Relaxed surfaces of RuSi (I4/mmm)

Miller indices refer to the conventional cell with roughly a = 2.9 Å, c = 25.7 Å. A slab's termination, or an adsorbate's site, needn't be the most stable one. Unless it was free, the lattice is the bulk crystal's, which may come from another functional.

A (001) slab (8 Ru and 8 Si atoms), relaxed in RPBE with the first 9 atoms held:
16
Lattice="4.1075 0 0 0 4.1075 0 0 0 27.4528" pbc="T T F"
Si 0 0 6.224
Ru 2.054 0 7.411
Ru 0 2.054 7.412
Ru 2.054 2.054 9.2
Ru 0 0 9.284
Si 2.054 0 10.666
Si 0 2.054 10.666
Ru 0 0 12.254
Ru 2.054 2.054 12.254
Si 0 2.054 13.636
Si 2.054 0 13.694
Si 0 2.054 15.972
Si 2.054 0 16.082
Ru 0 0 17.34
Ru 2.054 2.054 17.341
Si 0 2.054 18.614

A (001) slab (8 Ru and 8 Si atoms), relaxed in RPBE with the first 7 atoms held:
16
Lattice="4.1075 0 0 0 4.1075 0 0 0 27.4528" pbc="T T F"
Si 0 2.054 6.349
Ru 0 0 7.626
Ru 2.054 2.054 7.625
Si 2.054 0 8.899
Si 0 2.054 8.981
Si 2.054 0 11.302
Si 0 2.054 11.302
Ru 0 0 12.703
Ru 2.054 2.054 12.74
Si 2.054 0 14.283
Si 0 2.054 14.283
Ru 0 0 15.669
Ru 2.054 2.054 15.761
Ru 2.054 0 17.542
Ru 0 2.054 17.541
Si 0 0 18.73

A (001) slab with H added as an adsorbate (1 H, 32 Ru and 32 Si atoms), relaxed in RPBE with the first 28 atoms held:
65
Lattice="8.215 0 0 0 8.215 0 0 0 27.4528" pbc="T T F"
Si 0 2.054 6.349
Si 4.108 2.054 6.349
Si 0 6.161 6.349
Si 4.108 6.161 6.349
Ru 0 0 7.626
Ru 4.108 0 7.626
Ru 2.054 2.054 7.625
Ru 6.161 2.054 7.625
Ru 0 4.108 7.626
Ru 4.108 4.108 7.626
Ru 2.054 6.161 7.625
Ru 6.161 6.161 7.625
Si 2.054 0 8.899
Si 6.161 0 8.899
Si 2.054 4.108 8.899
Si 6.161 4.108 8.899
Si 0 2.054 8.981
Si 4.108 2.054 8.981
Si 0 6.161 8.981
Si 4.108 6.161 8.981
Si 2.054 0 11.302
Si 6.161 0 11.302
Si 0 2.054 11.302
Si 4.108 2.054 11.302
Si 2.054 4.108 11.302
Si 6.161 4.108 11.302
Si 0 6.161 11.302
Si 4.108 6.161 11.302
Ru 0 0 12.683
Ru 4.108 0 12.716
Ru 2.054 2.054 12.747
Ru 6.161 2.054 12.747
Ru 0 4.108 12.716
Ru 4.108 4.108 12.689
Ru 2.054 6.161 12.747
Ru 6.161 6.161 12.747
Si 2.074 0 14.283
Si 6.141 0 14.283
Si 4.108 2.036 14.288
Si 0 2.074 14.282
Si 2.036 4.108 14.288
Si 6.179 4.108 14.288
Si 0 6.141 14.282
Si 4.108 6.179 14.288
Ru 0 0 15.61
Ru 4.108 4.108 15.625
Ru 4.108 0 15.725
Ru 0 4.108 15.725
Ru 2.051 2.051 15.767
Ru 6.164 2.051 15.767
Ru 2.051 6.164 15.767
Ru 6.164 6.164 15.767
Ru 1.939 0 17.543
Ru 6.276 0 17.543
Ru 0 1.938 17.542
Ru 4.108 2.143 17.546
Ru 2.143 4.108 17.547
Ru 6.072 4.108 17.547
Ru 4.108 6.072 17.546
Ru 0 6.277 17.542
Si 4.108 0 18.55
Si 0 4.108 18.549
Si 4.108 4.108 18.912
Si 0 0 19.037
H 0 0 20.541

A (001) slab with H added as an adsorbate (1 H, 32 Ru and 32 Si atoms), relaxed in RPBE with the first 28 atoms held:
65
Lattice="8.215 0 0 0 8.215 0 0 0 27.4528" pbc="T T F"
Si 0 2.054 6.349
Si 4.108 2.054 6.349
Si 0 6.161 6.349
Si 4.108 6.161 6.349
Ru 0 0 7.626
Ru 4.108 0 7.626
Ru 2.054 2.054 7.625
Ru 6.161 2.054 7.625
Ru 0 4.108 7.626
Ru 4.108 4.108 7.626
Ru 2.054 6.161 7.625
Ru 6.161 6.161 7.625
Si 2.054 0 8.899
Si 6.161 0 8.899
Si 2.054 4.108 8.899
Si 6.161 4.108 8.899
Si 0 2.054 8.981
Si 4.108 2.054 8.981
Si 0 6.161 8.981
Si 4.108 6.161 8.981
Si 2.054 0 11.302
Si 6.161 0 11.302
Si 0 2.054 11.302
Si 4.108 2.054 11.302
Si 2.054 4.108 11.302
Si 6.161 4.108 11.302
Si 0 6.161 11.302
Si 4.108 6.161 11.302
Ru 2.054 2.054 12.72
Ru 6.161 2.054 12.745
Ru 4.109 4.109 12.703
Ru 8.213 4.109 12.703
Ru 2.054 6.161 12.745
Ru 4.109 8.213 12.703
Ru 8.213 8.213 12.703
Ru 6.161 6.161 12.753
Si 4.113 2.054 14.288
Si 8.21 2.054 14.288
Si 2.054 4.113 14.288
Si 6.161 4.109 14.282
Si 4.11 6.161 14.282
Si 8.213 6.161 14.282
Si 2.054 8.21 14.288
Si 6.161 8.213 14.282
Ru 2.054 2.054 15.685
Ru 4.123 4.123 15.67
Ru 8.2 4.123 15.67
Ru 4.123 8.199 15.67
Ru 8.2 8.199 15.67
Ru 6.161 2.054 15.761
Ru 2.054 6.161 15.762
Ru 6.161 6.161 15.792
Ru 6.161 0.007 17.545
Ru 6.161 4.101 17.545
Ru 0.007 6.161 17.545
Ru 4.101 6.161 17.545
Ru 2.054 0.009 17.573
Ru 0.009 2.054 17.572
Ru 4.098 2.054 17.572
Ru 2.054 4.098 17.573
H 2.054 2.054 17.747
Si 4.116 4.116 18.752
Si 8.206 4.116 18.752
Si 4.116 8.206 18.752
Si 8.206 8.206 18.752
